Relaxed structures: amorphous Si66Al22Ca12 oxide

A learned potential made each cell by melting and quenching, and DFT then relaxed it at 0 K.

A cell of the glass, with its volume free (Al8Ca4O64Si24), relaxed in r2SCAN+rVV10:
100
Lattice="11.4595 0 0 0 11.4595 0 0 0 11.4595" pbc="T T T"
O 1.098 8.099 0.347
O 8.457 9.044 0.27
O 1.692 2.664 0.443
O 11.163 10.293 0.355
O 3.94 0.202 0.552
Si 2.357 7.102 0.613
O 6.659 0.129 0.708
Si 8.119 0.824 0.94
O 3.693 7.992 0.938
Si 7.337 8.156 1.099
Al 9.734 9.793 1.215
Ca 1.347 0.53 1.411
Si 8.081 5.161 1.363
Si 5.25 0.48 1.516
O 2.035 5.888 1.528
O 7.941 6.739 1.605
O 6.674 4.405 1.671
O 7.931 2.173 1.756
O 5.304 2.073 1.858
Ca 0.845 4.155 1.94
O 9.175 11.401 1.869
O 6.744 8.986 2.321
Si 6.601 2.928 2.369
O 9.237 4.595 2.35
O 0.048 1.897 2.602
O 9.864 8.889 2.655
O 5.242 11.023 2.849
Ca 4.314 8.876 2.956
O 1.947 10.449 2.951
Al 9.374 0.282 3.709
O 10.3 6.466 3.695
Al 6.646 10.161 3.66
Si 9.783 4.974 3.844
Si 10.546 8.036 3.808
O 0.69 8.229 3.752
O 6.76 2.92 3.938
O 11.164 4.081 3.955
Si 11.15 2.433 4.05
Si 1.623 9.477 4.154
O 7.908 11.116 4.243
O 9.561 1.977 4.423
O 10.846 11.165 4.45
O 3.049 8.959 4.788
O 5.955 9.022 4.768
O 8.835 4.527 5.012
O 0.939 2.171 5.064
Al 8.041 3.001 5.097
O 10.029 8.471 5.284
O 8.026 6.908 5.749
O 1.088 9.879 5.763
Al 6.573 7.892 5.897
Si 11.194 10.857 6
Al 2.872 9.597 6.438
Si 9.088 7.873 6.462
O 7.418 2.642 6.643
O 5.277 7.052 6.602
Si 0.993 1.991 6.67
O 9.909 10.446 6.831
O 6.91 0.09 6.901
O 0.408 0.521 6.947
O 3.412 11.155 6.861
O 7.815 8.855 7.106
O 11.36 3.065 7.237
Al 8.265 10.577 7.258
O 4.961 1.797 7.45
O 2.42 2.093 7.395
Si 6.559 1.57 7.453
O 3.195 8.423 7.628
O 10.069 7.504 7.706
Si 3.595 1.004 7.758
Si 4.288 7.238 7.83
O 3.41 5.87 8.102
O 9.549 1.552 8.507
Si 10.573 2.782 8.617
O 0.89 6.481 8.729
Si 11.036 7.384 9.002
O 7.007 1.607 9.06
O 9.85 4.151 9.104
O 8.307 10.765 9.052
Si 2.29 5.827 9.237
O 5.179 7.533 9.164
O 3.549 0.585 9.358
Si 8.401 0.882 9.435
O 0.047 8.854 9.549
Ca 7.003 9.007 9.641
O 0.244 2.347 9.706
O 2.029 4.333 9.769
O 10.159 6.599 10.137
O 4.579 9.731 10.341
Si 9.974 5.017 10.466
O 2.908 6.752 10.494
Si 3.567 10.951 10.545
Si 1.055 3.379 10.649
Al 4.574 7.981 10.789
O 2.012 10.418 10.761
Si 0.728 9.409 10.932
O 8.83 1.045 10.983
O 11.309 4.434 11.247
O 8.626 4.848 11.326
O 6.223 7.842 11.437

A cell of the glass, with its volume free (Al8Ca5O65Si24), relaxed in r2SCAN+rVV10:
102
Lattice="11.2789 0 0 0 11.2789 0 0 0 11.2789" pbc="T T T"
Ca 8.345 9.809 0.038
O 6.37 8.446 0.162
O 0.987 2.603 0.476
Si 2.592 2.795 0.583
O 8.695 7.549 0.608
Si 6.897 4.103 0.741
O 3.929 6.365 0.784
O 2.314 8.635 0.821
Al 7.053 7.017 0.893
O 3.466 1.552 1.018
O 11.165 6.701 1.042
O 8.415 0.639 1.088
Al 4.616 0.282 1.283
O 5.367 4.099 1.294
O 2.767 4.086 1.615
Ca 10.476 4.131 1.629
Si 9.944 7.631 1.609
Si 4.084 5.01 1.705
O 10.127 9.233 1.802
O 8.023 4.179 1.952
Si 2.453 9.634 2.082
O 6.019 0.797 2.179
O 3.884 10.285 2.223
O 1.32 10.844 2.151
Si 7.557 0.708 2.514
O 6.564 6.758 2.521
O 9.522 6.903 2.989
O 4.345 5.48 3.232
Al 9.694 10.04 3.312
O 8.061 10.657 3.309
O 8.154 1.928 3.376
O 2.119 8.679 3.38
Si 0.935 0.328 3.531
O 1.147 1.952 3.617
Al 8.13 3.663 3.695
Si 5.765 6.105 3.724
O 10.648 0.115 3.849
O 9.807 4.298 3.957
O 6.665 4.801 4.338
Si 9.58 7.378 4.544
O 9.855 8.93 4.62
O 1.936 10.958 4.699
Si 2.304 9.34 4.839
O 5.4 7.107 4.908
Si 1.283 2.657 5.08
O 0.834 4.203 5.09
O 10.99 6.531 5.062
Si 10.636 4.863 5.247
O 3.85 9.287 5.346
O 8.392 6.796 5.411
Ca 8.796 0.908 5.513
O 2.868 2.517 5.464
O 7.934 3.09 5.515
Si 6.703 4.035 5.872
O 1.381 8.717 5.939
O 5.34 3.196 5.99
Si 4.859 8.17 5.977
O 0.378 1.886 6.157
O 3.462 5.024 6.214
Si 3.81 3.47 6.383
Al 0.494 7.41 6.534
O 6.126 8.91 6.599
O 9.885 4.867 6.66
Ca 3.085 0.39 6.836
O 6.973 5.117 7.028
Al 8.542 5.99 6.955
O 4.078 7.364 7.163
O 10.322 7.867 7.308
O 7.623 10.887 7.302
Si 3.099 6.086 7.413
O 1.54 6.371 7.408
O 10.019 0.563 7.494
O 4.979 11.173 7.525
Si 6.183 10.186 7.632
Si 0.203 1.27 7.72
O 3.526 2.936 7.885
O 1.36 0.261 8.047
O 8.36 6.845 8.51
Al 8.893 10.989 8.482
Si 9.615 7.882 8.742
O 0.08 2.5 8.751
O 3.65 5.41 8.788
Ca 6.165 5.936 9.087
O 6.235 9.431 9.113
Si 4.007 3.816 9.214
O 9.203 9.391 9.209
O 5.554 3.882 9.437
O 10.658 7.324 9.843
O 8.454 0.612 9.91
O 4.092 8.227 10.223
Al 0.007 3.05 10.35
O 3.023 3.371 10.393
O 1.845 6.699 10.498
Si 5.345 9.278 10.476
O 11.214 4.801 10.63
Si 0.288 6.357 10.736
Si 8.459 1.708 11.095
O 5.064 10.714 11.084
O 9.768 2.634 11.176
O 7.197 2.715 11.224
O 7.003 5.531 11.215
Si 3.051 7.478 11.239

A cell of the glass, with its volume free (Al8Ca4O64Si24), relaxed in r2SCAN+rVV10:
100
Lattice="11.4341 0 0 0 11.4341 0 0 0 11.4341" pbc="T T T"
O 7.077 2.875 0.054
O 9.77 3.49 0.075
O 10.212 10.04 0.207
Al 8.645 2.104 0.348
O 5.28 4.876 0.328
Si 7.277 7.117 0.33
Si 9.407 5.049 0.475
O 5.037 0.147 0.635
Ca 1.063 11.432 0.672
O 8.555 7.876 0.799
O 4.37 9.042 0.832
Si 0.846 7.322 1.293
Si 1.466 4.187 1.432
Al 9.739 8.918 1.458
O 1.142 5.778 1.633
Si 5.175 5.786 1.682
O 6.418 6.808 1.664
O 3.841 6.649 1.777
O 1.958 8.371 1.844
O 8.808 1.278 1.857
Si 3.564 8.242 1.94
O 0.328 3.26 2.141
O 2.933 3.922 2.058
O 9.497 5.146 2.058
O 10.925 7.758 2.055
Al 4.539 0.64 2.245
O 2.81 0.454 2.395
O 5.007 2.3 2.499
O 9.406 9.756 2.912
Si 4.173 3.542 3.002
Al 10.433 3.956 3.011
O 5.306 4.788 2.963
O 0.389 11.233 3.015
O 4.007 8.758 3.407
Si 8.794 1.442 3.473
O 5.226 11.264 3.641
Si 10.519 10.569 3.724
Al 1.88 0.372 3.837
O 9.175 2.997 3.751
Ca 10.109 6.973 4.147
O 7.321 1.372 4.159
O 11.202 4.939 4.166
O 9.733 0.425 4.33
Ca 7.099 3.934 4.54
O 3.797 3.534 4.558
O 11.189 9.393 4.684
Si 6.179 0.363 4.8
Si 3.443 9.076 4.862
O 1.95 1.689 4.953
O 8.261 5.786 4.982
O 2.248 10.353 4.995
O 2.229 8.04 5.248
Si 2.694 2.952 5.619
O 6.896 7.907 5.591
Si 1.083 9.169 5.616
O 6.838 10.565 5.625
Si 0.225 4.844 5.713
O 5.431 1.357 5.823
O 1.661 4.156 5.935
O 4.604 9.229 5.932
O 0.136 6.419 6.021
Si 7.939 6.806 6.204
Si 6.219 9.208 6.287
O 10.549 3.91 6.461
O 9.306 7.546 6.674
O 6.123 3.66 6.818
O 3.569 2.678 6.964
Si 5.147 2.278 7.133
O 0.495 8.972 7.066
Al 10.979 7.482 7.277
O 7.209 5.988 7.427
O 6.466 9.083 7.843
Si 10.048 3.351 7.88
Si 7.044 4.466 7.926
O 10.088 1.715 8.011
O 8.479 3.755 8.042
O 5.59 1.701 8.518
O 0.085 6.644 8.687
O 10.952 3.914 9.059
O 10.24 10.785 9.142
Si 10.129 0.927 9.431
O 6.348 4.458 9.393
Al 6.491 9.042 9.548
O 9.9 8.247 9.75
O 5.189 10.096 10.024
Si 11.021 7.113 10.098
O 7.904 9.959 10.118
Ca 6.427 0.64 10.162
Si 9.508 9.763 10.178
O 8.761 1.188 10.309
O 11.325 1.462 10.434
O 6.529 7.535 10.445
Al 11.421 3.225 10.54
Si 6.546 4.286 10.962
O 10.31 5.928 10.968
O 2.697 10.702 11.004
O 0.724 7.63 11.135
O 1.389 3.82 11.307
Si 4.207 10.367 11.29
O 7.809 5.418 11.421

A cell of the glass, with its volume free (Al8Ca5O65Si24), relaxed in r2SCAN+rVV10:
102
Lattice="11.0162 0 0 0 11.0162 0 0 0 11.0162" pbc="T T T"
Ca 4.689 9.855 0.15
Si 1.356 8.435 0.319
O 0.535 9.802 0.45
O 10.822 1.648 0.522
O 2.716 5.069 0.676
O 7.53 9.801 0.685
O 5.674 7.987 0.958
Si 7.287 8.035 1.033
O 7.192 1.481 1.159
O 6.703 4.477 1.225
O 1.323 7.559 1.705
Si 10.726 1.372 2.076
Al 7.196 11.004 2.05
O 9.673 0.122 2.229
Si 2.903 4.563 2.221
O 5.417 10.721 2.243
O 2.622 2.984 2.307
O 4.461 4.871 2.427
O 8.006 7.72 2.404
O 1.163 0.816 2.597
Si 5.907 4.145 2.608
Si 1.018 6.823 3.126
O 10.291 2.522 3.155
O 5.67 2.647 3.158
O 1.958 5.411 3.194
O 10.493 6.393 3.212
Si 2.229 1.774 3.304
Al 9.231 7.505 3.623
O 7.774 10.393 3.563
O 3.489 0.866 3.684
Si 9.38 10.42 3.695
Si 4.65 10.799 3.654
O 6.526 4.885 3.937
O 10.107 9.031 3.932
O 4.029 9.37 4.103
O 8.064 2.181 4.398
O 4.805 6.749 4.441
O 1.56 7.537 4.467
Al 6.408 2.086 4.644
Si 9.623 2.063 4.59
O 1.578 2.414 4.63
O 9.985 0.452 4.804
O 5.729 0.343 4.852
Si 5.658 5.542 5.132
Si 4.655 8.224 5.08
O 8.613 7.316 5.237
O 6.13 8.807 5.433
Ca 2.385 6.011 5.879
O 10.127 2.628 6.007
O 4.464 4.708 5.953
Ca 0.727 8.942 6.037
Si 6.236 10.291 6.117
Si 1.81 2.499 6.216
O 6.046 2.674 6.225
O 6.653 5.871 6.325
O 3.411 2.439 6.381
Si 8.212 6.344 6.424
O 3.803 7.957 6.428
O 9.198 5.12 6.569
O 7.738 10.475 6.623
Si 4.705 3.282 6.8
O 1.195 3.905 6.788
O 1.405 1.071 6.944
Al 10.399 4.012 7.091
O 5.1 10.354 7.231
O 1.168 7.149 7.374
O 10.143 9.604 7.372
Al 8.531 9.104 7.499
Ca 9.969 0.821 7.624
O 8.035 7.35 7.747
Al 4.146 9.002 7.827
O 2.517 9.775 7.907
Si 2.05 0.253 8.27
O 4.639 3.317 8.431
O 10.011 3.183 8.652
O 10.62 5.571 8.725
Si 0.87 6.628 8.835
O 3.382 0.945 8.921
O 5.145 8.118 9.042
O 7.589 9.272 9.04
O 0.766 0.406 9.195
O 2.163 5.642 9.305
Al 6.902 7.441 9.255
Si 3.876 2.362 9.516
Si 10.111 4.371 9.759
O 6.32 5.712 9.82
O 9.246 0.066 9.948
O 6.572 0.422 9.933
O 2.534 3.097 9.989
O 7.001 3.11 10.041
O 0.641 7.591 10.1
Si 7.83 10.401 10.145
Si 1.884 4.485 10.427
Al 10.882 0.14 10.643
O 8.8 4.788 10.569
Si 7.191 4.618 10.66
Ca 4.268 6.707 10.732
O 7.923 7.432 10.726
Si 6.446 1.817 10.805
O 4.805 2.025 10.817
O 0.342 4.287 10.802
O 2.931 8.598 10.963

A cell of the glass, with its volume free (Al8Ca4O64Si24), relaxed in r2SCAN+rVV10:
100
Lattice="11.0404 0 0 0 11.0404 0 0 0 11.0404" pbc="T T T"
O 2.614 4.758 0.073
O 3.658 10.485 0.315
O 9.286 10.862 0.432
O 7.415 3.622 0.494
O 10.038 8.381 0.544
O 5.633 1.668 0.637
O 3.044 2.15 0.705
Si 2.381 9.655 0.934
Si 9.477 1.377 0.997
O 4.919 5.214 1.116
O 7.341 6.108 1.191
Al 6.286 9.312 1.247
Al 4.304 0.811 1.411
Si 6.711 2.514 1.407
O 5.383 7.846 1.38
Si 9.351 9.56 1.443
Al 2.372 3.744 1.503
Ca 9.763 6.11 1.58
O 1.502 10.846 1.605
O 8.076 1.676 1.825
Si 5.826 6.385 1.793
O 7.915 9.063 1.848
O 0.736 4.19 1.926
O 2.815 8.652 2.106
O 10.536 1.38 2.225
O 5.465 10.571 2.195
Si 0.376 0.101 2.709
O 10.332 9.906 2.703
O 3.447 3.906 2.816
O 6.112 3.053 2.873
O 4.075 1.376 3.055
O 9.412 4.17 3.079
Si 4.497 2.882 3.431
Si 10.994 4.39 3.358
O 6.06 6.258 3.39
O 0.078 5.979 3.773
Si 2.975 8.671 3.757
Si 5.336 10.466 3.844
O 6.128 8.967 4.049
O 1.069 0.586 4.061
Ca 8.166 2.6 4.109
O 3.968 7.464 4.231
O 3.779 10.037 4.189
O 0.573 3.321 4.399
Si 5.575 7.46 4.373
O 1.526 8.455 4.356
O 6.259 0.352 4.755
Si 0.735 1.85 5.028
O 4.459 3.113 5.022
Al 0.761 7.047 5.062
O 10.258 1.453 5.532
O 1.968 6.051 5.819
O 6.246 7.248 5.807
O 2.015 2.01 5.986
Si 3.448 2.739 6.234
Ca 7.134 9.699 6.174
O 10.709 7.709 6.257
O 8.263 2.681 6.471
Si 9.377 1.463 6.925
O 4.277 1.615 7.025
O 6.589 4.714 7.047
O 3.228 4.085 7.081
Si 2.697 5.623 7.142
O 8.528 0.167 7.237
Al 5.996 6.321 7.221
O 4.114 6.523 7.449
Si 7.363 3.455 7.626
Si 9.899 7.728 7.624
O 8.502 8.499 7.598
O 9.698 6.131 8.023
O 10.397 1.893 8.062
Si 5.283 1.244 8.182
O 5.824 10.767 8.241
O 6.449 2.335 8.357
O 1.834 5.869 8.455
O 6.054 7.478 8.547
O 8.497 3.86 8.706
Si 4.466 7.488 8.859
O 10.694 8.374 8.976
O 3.87 8.947 9.041
Si 9.553 4.998 9.108
Ca 8.011 10.049 9.172
O 4.221 1.076 9.499
O 1.789 2.31 9.487
Al 0.063 2.497 9.485
O 10.986 4.304 9.519
O 4.235 3.594 9.795
Al 4.769 10.248 9.786
O 6.082 5.204 9.955
Al 1.386 5.357 10.008
O 3.938 6.518 10.035
Si 3.257 2.332 10.117
O 8.844 5.569 10.466
Si 0.194 8.093 10.467
Si 4.43 5.054 10.575
O 6.26 9.88 10.648
O 10.017 2.206 10.816
O 0.435 6.548 10.843
O 1.487 8.995 10.805
Si 7.333 5.103 10.934
